Relaxed structures: amorphous La50Hf27Ta23 oxide

A learned potential made each cell by melting and quenching, and DFT then relaxed it at 0 K.

A cell of the glass, with its volume free (Hf9La18O65Ta8), relaxed in r2SCAN+rVV10:
100
Lattice="11.5456 0 0 0 11.5456 0 0 0 11.5456" pbc="T T T"
O 4.533 2.372 0.181
O 0.182 9.172 0.153
O 3.36 9.971 0.442
Hf 3.638 0.547 0.473
O 8.444 6.303 0.549
La 6.878 2.446 0.56
O 5.588 11.439 0.713
O 10.92 0.529 0.903
La 2.847 3.98 1.029
La 6.066 6.472 1.039
O 6.676 9.124 1.102
O 8.146 0.39 1.264
O 2.126 1.595 1.399
Hf 10.489 10.242 1.482
La 1.916 8.254 1.578
O 1.947 5.965 1.778
La 10.454 2.653 1.966
Hf 4.96 9.782 1.981
O 8.556 4.059 2.116
O 10.073 8.049 2.143
O 4.303 7.975 2.218
O 4.896 4.62 2.43
Hf 9.305 6.182 2.374
O 11.083 5.084 2.588
O 3.597 11.306 2.606
O 0.647 10.188 2.729
Hf 1.544 0.417 2.993
O 6.362 1.754 2.991
O 7.29 6.33 3.014
O 9.48 10.605 3.215
Hf 7.836 0.245 3.264
O 2.381 4.034 3.441
Ta 1.111 5.665 3.565
O 6.065 10.451 3.616
O 0.255 1.779 3.709
O 8.994 1.813 3.715
O 0.942 7.507 3.819
La 7.411 3.621 3.981
Ta 4.23 4.752 4.204
La 10.404 8.756 4.412
O 9.32 6.387 4.475
La 4.675 0.811 4.558
O 7.988 8.781 4.707
O 2.408 0.713 4.758
O 3.058 6.111 4.788
Hf 7.289 6.909 4.978
O 4.211 3.119 5.127
O 5.848 5.306 5.079
O 0.472 4.89 5.182
O 7.511 0.168 5.352
La 1.615 2.802 5.431
Ta 6.607 9.871 5.603
O 5.687 8.122 5.778
La 9.694 1.258 6.005
O 8.452 3.53 6.024
O 10.846 10.529 6.22
O 5.093 10.849 6.295
La 10.124 5.363 6.592
La 3.335 7.727 6.613
O 10.836 7.796 6.615
O 7.85 6.382 6.811
O 11.264 2.814 6.992
O 7.501 9.779 7.24
O 1.736 9.449 7.418
Ta 11.397 9.303 7.537
O 2.281 2.869 7.784
La 7.011 4.261 7.782
O 8.814 1.047 8.069
O 5.666 2.394 8.163
La 6.681 0.283 8.257
O 5.315 5.902 8.28
O 0.142 5.078 8.358
O 2.641 6.25 8.359
Ta 0.663 3.213 8.641
La 6.906 7.914 8.558
O 4.154 8.441 8.643
O 9.077 4.687 8.755
O 10.427 9.972 9.071
O 0.337 7.959 9.154
La 3.927 2.838 9.426
O 0.261 1.684 9.587
Ta 4.16 6.554 9.677
O 8.775 7.259 9.676
Hf 1.064 6.133 9.797
La 2.568 9.674 9.758
O 6.663 9.993 9.856
O 3.316 0.479 10.063
La 9.89 0.677 10.116
O 1.615 4.107 10.258
Hf 10.305 8.284 10.445
O 7.433 0.848 10.474
Ta 9.005 5.08 10.601
O 5.59 7.425 10.567
O 7.179 4.448 10.68
O 4.208 5.034 10.837
O 2.549 7.315 10.75
O 10.876 6.241 10.897
O 9.716 3.43 11.217
O 9.129 9.897 11.4
Ta 7.242 10.587 11.515

A cell of the glass, with its volume free (Hf9La17O66Ta9), relaxed in r2SCAN+rVV10:
101
Lattice="11.6522 0 0 0 11.6522 0 0 0 11.6522" pbc="T T T"
O 0.343 8.213 0.004
O 7.28 0.631 0.266
O 7.8 9.585 0.391
La 3.256 10.751 0.372
Hf 8.596 5.328 0.521
O 3.254 8.269 0.621
O 9.84 0.295 0.705
O 7.103 3.791 0.694
O 0.743 2.124 0.772
O 3.281 3.279 1.015
O 6.965 6.556 1.175
O 10.291 6.221 1.289
La 9.967 8.565 1.284
La 8.642 2.229 1.543
Hf 0.062 0.329 1.552
O 1.49 5.849 1.608
O 4.234 5.764 2.011
Ta 2.88 7.019 1.957
O 11.339 10.159 2.232
La 6.887 10.801 2.348
O 1.954 0.041 2.444
O 8.817 4.417 2.432
O 4.501 11.366 2.443
La 2.616 4.009 3.243
O 8.621 9.382 3.233
O 7.845 1.032 3.255
La 6.505 5.319 3.35
O 11.032 1.035 3.424
La 10.512 5.552 3.549
O 2.686 7.869 3.607
O 11.125 7.825 3.658
Ta 3.268 0.257 3.785
O 3.655 2.04 4.111
O 5.907 7.265 4.252
La 10.501 10.285 4.269
O 0.688 3.206 4.418
O 6.197 10.172 4.41
O 1.39 5.641 4.644
O 4.357 4.819 4.664
O 8.46 6.118 4.708
Hf 1.059 7.748 4.928
Ta 0.099 1.58 5.248
O 6.955 3.756 5.238
La 7.693 8.311 5.184
O 3.783 10.752 5.228
O 1.601 0.502 5.268
La 8.024 1.589 5.516
O 10.191 4.293 5.616
O 0.512 9.555 5.622
O 10.245 0.494 5.947
O 5.698 1.16 5.925
La 4.361 7.025 5.894
Ta 5.677 10.896 6.063
La 4.709 3.294 6.24
Hf 0.54 4.529 6.21
O 11.424 6.657 6.17
Hf 8.334 4.812 6.335
O 2.42 8.026 6.468
O 7.622 11.078 6.516
O 6.025 8.983 6.732
O 0.052 2.544 6.921
O 2.404 3.931 6.885
O 6.708 6.069 6.945
O 9.507 8.459 7.106
La 2.167 10.203 7.178
O 8.487 3.043 7.366
Ta 10.528 7.029 7.778
O 4.669 10.849 7.816
La 9.591 10.762 7.934
O 4.324 5.29 8.027
O 9.306 5.647 8.045
O 0.366 5.202 8.192
O 4.521 7.848 8.453
O 0.215 10.444 8.514
Ta 5.966 6.163 8.705
Hf 2.401 4.629 8.802
Hf 5.893 9.522 8.758
La 10.136 3.156 8.935
O 7.001 7.78 9.203
O 11.436 7.767 9.228
O 7.557 10.513 9.41
O 6.691 4.769 9.621
O 9.315 0.887 9.651
O 2.312 9.399 9.823
O 3.557 3.475 9.984
O 1.041 3.62 10.119
O 2.37 6.234 10.068
Hf 3.554 7.838 10.2
Ta 0.335 9.585 10.291
O 10.086 9.974 10.533
O 5.194 6.636 10.704
O 5.145 9.329 10.665
O 2.939 0.935 10.808
Ta 8.552 11.319 10.93
O 9.817 4.257 10.978
La 0.098 5.93 11.069
O 8.747 7.068 11.056
Ta 2.221 2.563 11.282
Hf 6.957 7.879 11.291
La 5.147 4.419 11.535
O 0.871 10.942 11.539

A cell of the glass, with its volume free (Hf10La18O67Ta8), relaxed in r2SCAN+rVV10:
103
Lattice="11.5034 0 0 0 11.5034 0 0 0 11.5034" pbc="T T T"
O 8.505 6.93 0.069
O 7.117 9.376 0.142
Hf 3.281 2.28 0.188
La 10.607 8.336 0.269
O 6.866 4.936 0.564
O 9.619 10.862 0.649
O 3.978 5.36 0.841
O 1.835 3.465 0.937
O 0.381 6.417 0.996
O 1.047 9.245 0.961
O 5.795 11.486 1.449
La 0.074 2.302 1.532
La 6.587 2.608 1.635
O 2.72 0.165 1.793
Hf 8.343 5.789 1.81
O 4.316 2.325 1.944
O 8.918 1.741 1.963
O 10.041 4.542 2.164
La 6.15 9.012 2.246
O 9.815 7.17 2.411
Ta 9.312 11.405 2.452
Ta 11.418 5.888 2.766
O 11.104 11.298 2.936
Hf 4.247 0.6 3.014
O 7.214 6.979 3.024
O 3.802 8.575 3.003
O 1.323 4.679 3.106
La 3.318 6.093 3.105
La 1.492 9.739 3.059
O 8.259 9.939 3.06
O 7.556 4.463 3.178
O 1.247 7.321 3.299
O 6.159 1.762 3.848
O 11.42 2.416 3.785
O 5.45 10.514 3.873
La 9.222 3.08 4.225
O 4.901 4.714 4.176
O 9.056 0.7 4.397
O 3.053 10.933 4.518
O 3.577 1.894 4.573
La 9.215 8.123 4.578
Hf 6.606 5.762 4.661
O 10.903 6.074 4.694
O 11.337 9.06 4.841
O 5.469 7.753 4.889
Ta 4.184 9.223 4.899
Hf 5.238 2.982 5.242
La 1.487 3.418 5.214
O 2.371 5.833 5.388
Hf 0.958 7.317 5.384
O 2.542 8.565 5.536
La 7.087 11.472 5.45
La 11.036 0.052 5.667
O 7.127 3.863 5.75
O 8.036 6.485 5.895
O 8.078 9.51 6.025
Hf 3.473 0.583 6.316
O 1.471 1.227 6.304
O 10.406 2.583 6.346
O 4.804 10.233 6.42
O 5.443 1.34 6.539
O 5.72 5.782 6.623
O 3.82 3.336 6.731
La 6.536 8.215 7.095
O 0.32 7.232 7.314
O 8.776 0.665 7.36
O 1.06 4.454 7.444
O 0.104 10.06 7.445
La 3.564 5.481 7.503
Hf 7.273 4.973 7.674
Ta 9.262 2.428 7.845
O 9.39 4.606 7.865
O 4.33 7.763 7.873
O 3.23 0.824 8.25
O 7.471 2.99 8.29
Hf 11.129 5.466 8.377
Ta 0.569 8.748 8.67
La 1.328 2.291 8.772
O 7.513 6.722 8.769
La 5.213 2.119 8.905
O 5.648 4.71 9.072
O 2.377 8.84 9.246
O 10.302 1.828 9.265
O 6.014 9.107 9.343
O 8.95 8.913 9.593
O 11.439 7.13 9.729
Ta 4.273 8.088 9.706
La 9.189 11.2 9.801
O 3.068 3.412 9.916
O 0.078 4.297 9.87
O 3.563 6.301 9.914
O 6.96 0.488 9.992
O 11.44 9.884 10.055
Ta 7.513 7.942 10.313
O 4.2 0.664 10.739
O 5.719 7.067 10.833
O 1.44 1.359 11.001
Ta 5.276 5.079 10.991
Hf 5.724 10.871 11.045
La 1.735 5.325 11.074
La 2.132 10.664 11.065
O 5.271 3.117 11.194
O 4.195 9.403 11.175
